Relaxed structures from a DFT study of SiH2N(CH3)2 adsorbed on Mo(111)

They can include metastable forms and reference structures, such as a clean host or a free molecule. Learned potentials proposed many of the starting structures, and made any amorphous part.

A slab (C2H8Mo84NSi), relaxed in rev-vdW-DF2 with the first 42 atoms held:
96
Lattice="11.7814 0 0 -5.8907 10.203 0 0 0 27.5" pbc="T T F"
Mo 9.257 0.486 6
Mo 1.683 1.943 6
Mo 5.891 3.401 6
Mo -1.683 4.859 6
Mo 2.525 6.316 6
Mo 6.732 7.774 6
Mo -0.841 9.231 6
Mo 6.732 0.972 6.909
Mo -0.841 2.429 6.909
Mo 3.366 3.887 6.909
Mo 7.574 5.344 6.909
Mo 0 6.802 6.909
Mo 4.208 8.26 6.909
Mo -3.366 9.717 6.909
Mo 0 0 7.818
Mo 4.208 1.458 7.818
Mo 8.415 2.915 7.818
Mo 0.842 4.373 7.818
Mo 5.049 5.83 7.818
Mo -2.525 7.288 7.818
Mo 1.683 8.745 7.818
Mo 9.257 0.486 8.727
Mo 1.683 1.943 8.727
Mo 5.891 3.401 8.727
Mo -1.683 4.859 8.727
Mo 2.525 6.316 8.727
Mo 6.732 7.774 8.727
Mo -0.841 9.231 8.727
Mo 6.732 0.972 9.636
Mo -0.841 2.429 9.636
Mo 3.366 3.887 9.636
Mo 7.574 5.344 9.636
Mo 0 6.802 9.636
Mo 4.208 8.26 9.636
Mo -3.366 9.717 9.636
Mo 0 0 10.545
Mo 4.208 1.458 10.545
Mo 8.415 2.915 10.545
Mo 0.842 4.373 10.545
Mo 5.049 5.83 10.545
Mo -2.525 7.288 10.545
Mo 1.683 8.745 10.545
Mo -1.685 4.859 11.45
Mo 9.259 0.483 11.465
Mo 1.684 1.94 11.47
Mo 5.882 3.403 11.465
Mo 2.527 6.317 11.467
Mo 6.732 7.775 11.469
Mo -0.839 9.234 11.468
Mo 6.729 0.964 12.396
Mo -0.841 2.421 12.396
Mo 3.367 3.884 12.401
Mo 7.567 5.34 12.395
Mo 0.003 6.801 12.398
Mo 4.206 8.257 12.403
Mo -3.37 9.713 12.402
Mo 8.405 2.908 13.25
Mo -0.004 0.008 13.293
Mo 4.203 1.456 13.297
Mo 0.836 4.374 13.266
Mo 5.053 5.827 13.296
Mo -2.525 7.285 13.266
Mo 1.672 8.744 13.296
Mo -1.685 4.854 14.164
Mo 9.229 0.495 14.287
Mo 1.684 1.972 14.298
Mo 5.909 3.379 14.292
Mo 2.529 6.298 14.284
Mo 6.746 7.788 14.295
Mo -0.874 9.22 14.29
Mo 6.726 0.967 15.034
Mo -0.855 2.41 15.029
Mo 3.364 3.889 15.032
Mo 7.554 5.336 15.031
Mo 0.018 6.819 15.035
Mo 4.201 8.259 15.019
Mo -3.373 9.718 15.032
Mo 11.773 0.005 15.743
Mo 4.199 1.457 15.747
Mo 5.046 5.835 15.745
Mo 8.388 2.895 15.828
Mo 0.819 4.386 15.821
Mo -2.529 7.264 15.818
Mo 1.678 8.744 15.752
Si -1.657 4.896 16.652
H -0.197 4.699 17.418
H -2.071 6.307 17.419
N 9.172 3.784 17.789
H -1.004 2.416 18.023
H 7.576 5.161 18.038
C 9.935 2.818 18.605
C 8.109 4.391 18.615
H 9.287 1.978 18.904
H 7.383 3.621 18.923
H -1.453 3.307 19.515
H 8.542 4.857 19.52

A slab (C2H8Mo84NSi), relaxed in rev-vdW-DF2 with the first 42 atoms held:
96
Lattice="11.7814 0 0 -5.8907 10.203 0 0 0 27.5" pbc="T T F"
Mo 9.257 0.486 6
Mo 1.683 1.943 6
Mo 5.891 3.401 6
Mo -1.683 4.859 6
Mo 2.525 6.316 6
Mo 6.732 7.774 6
Mo -0.841 9.231 6
Mo 6.732 0.972 6.909
Mo -0.841 2.429 6.909
Mo 3.366 3.887 6.909
Mo 7.574 5.344 6.909
Mo 0 6.802 6.909
Mo 4.208 8.26 6.909
Mo -3.366 9.717 6.909
Mo 0 0 7.818
Mo 4.208 1.458 7.818
Mo 8.415 2.915 7.818
Mo 0.842 4.373 7.818
Mo 5.049 5.83 7.818
Mo -2.525 7.288 7.818
Mo 1.683 8.745 7.818
Mo 9.257 0.486 8.727
Mo 1.683 1.943 8.727
Mo 5.891 3.401 8.727
Mo -1.683 4.859 8.727
Mo 2.525 6.316 8.727
Mo 6.732 7.774 8.727
Mo -0.841 9.231 8.727
Mo 6.732 0.972 9.636
Mo -0.841 2.429 9.636
Mo 3.366 3.887 9.636
Mo 7.574 5.344 9.636
Mo 0 6.802 9.636
Mo 4.208 8.26 9.636
Mo -3.366 9.717 9.636
Mo 0 0 10.545
Mo 4.208 1.458 10.545
Mo 8.415 2.915 10.545
Mo 0.842 4.373 10.545
Mo 5.049 5.83 10.545
Mo -2.525 7.288 10.545
Mo 1.683 8.745 10.545
Mo 9.251 0.49 11.463
Mo 1.685 1.945 11.467
Mo 5.89 3.399 11.467
Mo -1.681 4.861 11.47
Mo 2.525 6.313 11.468
Mo 6.736 7.767 11.461
Mo -0.844 9.233 11.466
Mo 4.208 8.256 12.314
Mo 6.728 0.961 12.396
Mo -0.841 2.418 12.398
Mo 3.365 3.884 12.405
Mo 7.571 5.339 12.402
Mo 0.001 6.808 12.405
Mo -3.374 9.719 12.398
Mo 4.201 1.455 13.297
Mo 8.41 2.913 13.294
Mo 0.829 4.372 13.297
Mo 5.045 5.833 13.293
Mo -2.524 7.293 13.295
Mo 1.699 8.742 13.292
Mo 5.874 10.185 13.255
Mo 9.251 0.478 14.238
Mo 1.659 1.918 14.288
Mo 5.878 3.403 14.3
Mo -1.69 4.864 14.294
Mo 2.502 6.318 14.262
Mo 6.742 7.795 14.252
Mo -0.833 9.225 14.289
Mo 6.736 0.953 15.036
Mo -0.842 2.385 15.027
Mo 3.351 3.896 15.024
Mo 7.559 5.359 15.027
Mo 0.009 6.82 15.046
Mo 4.214 8.236 14.989
Mo -3.408 9.725 15.034
Mo 4.191 1.447 15.74
Mo 8.398 2.927 15.732
Mo 0.832 4.36 15.739
Mo -2.523 7.294 15.743
Mo 5.046 5.836 15.759
Mo 11.739 0.026 15.863
Mo 1.609 8.795 15.851
Si 3.895 8.525 17.397
H 2.39 9.046 17.667
H 9.248 1.165 17.919
N 4.932 9.957 17.948
H 6.578 8.679 18.376
C 10.095 0.882 18.562
H 4.013 7.587 18.577
H 10.763 1.752 18.668
C 6.051 9.537 18.823
H 0.879 0.162 18.94
H 9.707 0.598 19.559
H 5.68 9.242 19.821
